Relaxed crystal structures

K5CoO2Te (P4/mmm), relaxed in r2SCAN+rVV10:
{"group": "P4/mmm", "cell": {"a": 5.362, "c": 8.814}, "sites": [["K", "1a", 0, 0, 0], ["K", "4i", 0, 0.5, 0.2732], ["Co", "1b", 0, 0, 0.5], ["O", "2g", 0, 0, 0.3032], ["Te", "1c", 0.5, 0.5, 0]]}

CoTeO4 (P21/c), relaxed in r2SCAN+rVV10:
{"group": "P2_1/c", "cell": {"a": 6.173, "b": 4.636, "c": 5.57, "beta": 124.06}, "sites": [["Co", "2a", 0, 0, 0], ["Te", "2b", 0.5, 0, 0], ["O", "4e", 0.1721, 0.3142, 0.3101], ["O", "4e", 0.6494, 0.2797, 0.3227]]}

CoTeO3 (Pnma), relaxed in r2SCAN+rVV10:
{"group": "Pnma", "cell": {"a": 5.994, "b": 7.42, "c": 5.304}, "sites": [["Co", "4b", 0, 0, 0.5], ["Te", "4c", 0.9856, 0.25, 0.9849], ["O", "4c", 0.0472, 0.25, 0.34], ["O", "8d", 0.1843, 0.0623, 0.8668]]}

MgCoTe2 (I-42d), relaxed in r2SCAN+rVV10:
{"group": "I-42d", "cell": {"a": 6.238, "c": 12.217}, "sites": [["Mg", "4a", 0, 0, 0], ["Co", "4b", 0, 0, 0.5], ["Te", "8d", 0.2782, 0.25, 0.125]]}

CoTeO4 (I41md), relaxed in r2SCAN+rVV10:
{"group": "I4_1md", "cell": {"a": 6.513, "c": 6.219}, "sites": [["Co", "4a", 0, 0, 0], ["Te", "4a", 0, 0, 0.526], ["O", "8b", 0, 0.3018, 1.0003], ["O", "8b", 0, 0.3085, 0.5227]]}

CoTeO4 (P-421m), relaxed in r2SCAN+rVV10:
{"group": "P-42_1m", "cell": {"a": 4.61, "c": 6.188}, "sites": [["Co", "2c", 0, 0.5, 0.1236], ["Te", "2c", 0, 0.5, 0.6375], ["O", "4e", 0.3051, 0.8051, 0.1362], ["O", "4e", 0.3049, 0.8049, 0.6116]]}

Co2TeO6 (P42/mnm), relaxed in r2SCAN+rVV10:
{"group": "P4_2/mnm", "cell": {"a": 4.404, "c": 8.798}, "sites": [["Te", "2a", 0, 0, 0], ["Co", "4e", 0, 0, 0.3337], ["O", "4f", 0.3101, 0.3101, 0], ["O", "8j", 0.3036, 0.3036, 0.331]]}

CoTeO2F2 (I41md), relaxed in r2SCAN:
{"group": "I4_1md", "cell": {"a": 6.89, "c": 6.747}, "sites": [["Co", "4a", 0, 0, 0], ["Te", "4a", 0, 0, 0.4594], ["F", "8b", 0, 0.2957, 0.0264], ["O", "8b", 0, 0.3158, 0.494]]}

Na2CoOTe (Ima2), relaxed in r2SCAN:
{"group": "Ima2", "cell": {"a": 9.226, "b": 6.332, "c": 6.102}, "sites": [["Na", "4b", 0.25, 0.7246, 0.195], ["Na", "4a", 0, 0, -0.0575], ["Co", "4b", 0.25, 0.2105, 0.2439], ["Te", "4a", 0, 0, 0.434], ["O", "4b", 0.25, 0.0696, -0.0428]]}

Ca2CoTeO6 (P21/c), relaxed in r2SCAN+rVV10:
{"group": "P2_1/n", "cell": {"a": 5.431, "b": 5.594, "c": 7.65, "beta": 89.64}, "sites": [["Ca", "4e", 0.9863, 0.055, 0.2491], ["Co", "2c", 0, 0.5, 0], ["Te", "2b", 0.5, 0, 0], ["O", "4e", 0.0955, 0.4693, 0.2576], ["O", "4e", 0.6867, 0.285, 0.0513], ["O", "4e", 0.212, 0.1917, 0.9544]]}

CoTeO4 (Pnc2), relaxed in r2SCAN+rVV10:
{"group": "Pnc2", "cell": {"a": 5.147, "b": 4.558, "c": 5.575}, "sites": [["Te", "2a", 0, 0, 0.171], ["Co", "2b", 0.5, 0, 0.8619], ["O", "4c", 0.1599, 0.2582, 0.4081], ["O", "4c", 0.6862, 0.2903, 0.6402]]}

CoTeO4 (I41md), relaxed in HSE06:
{"group": "I4_1md", "cell": {"a": 6.532, "c": 6.218}, "sites": [["Co", "4a", 0, 0, 0], ["Te", "4a", 0, 0, 0.5278], ["O", "8b", 0, 0.3039, 0.9936], ["O", "8b", 0, 0.3103, 0.5305]]}
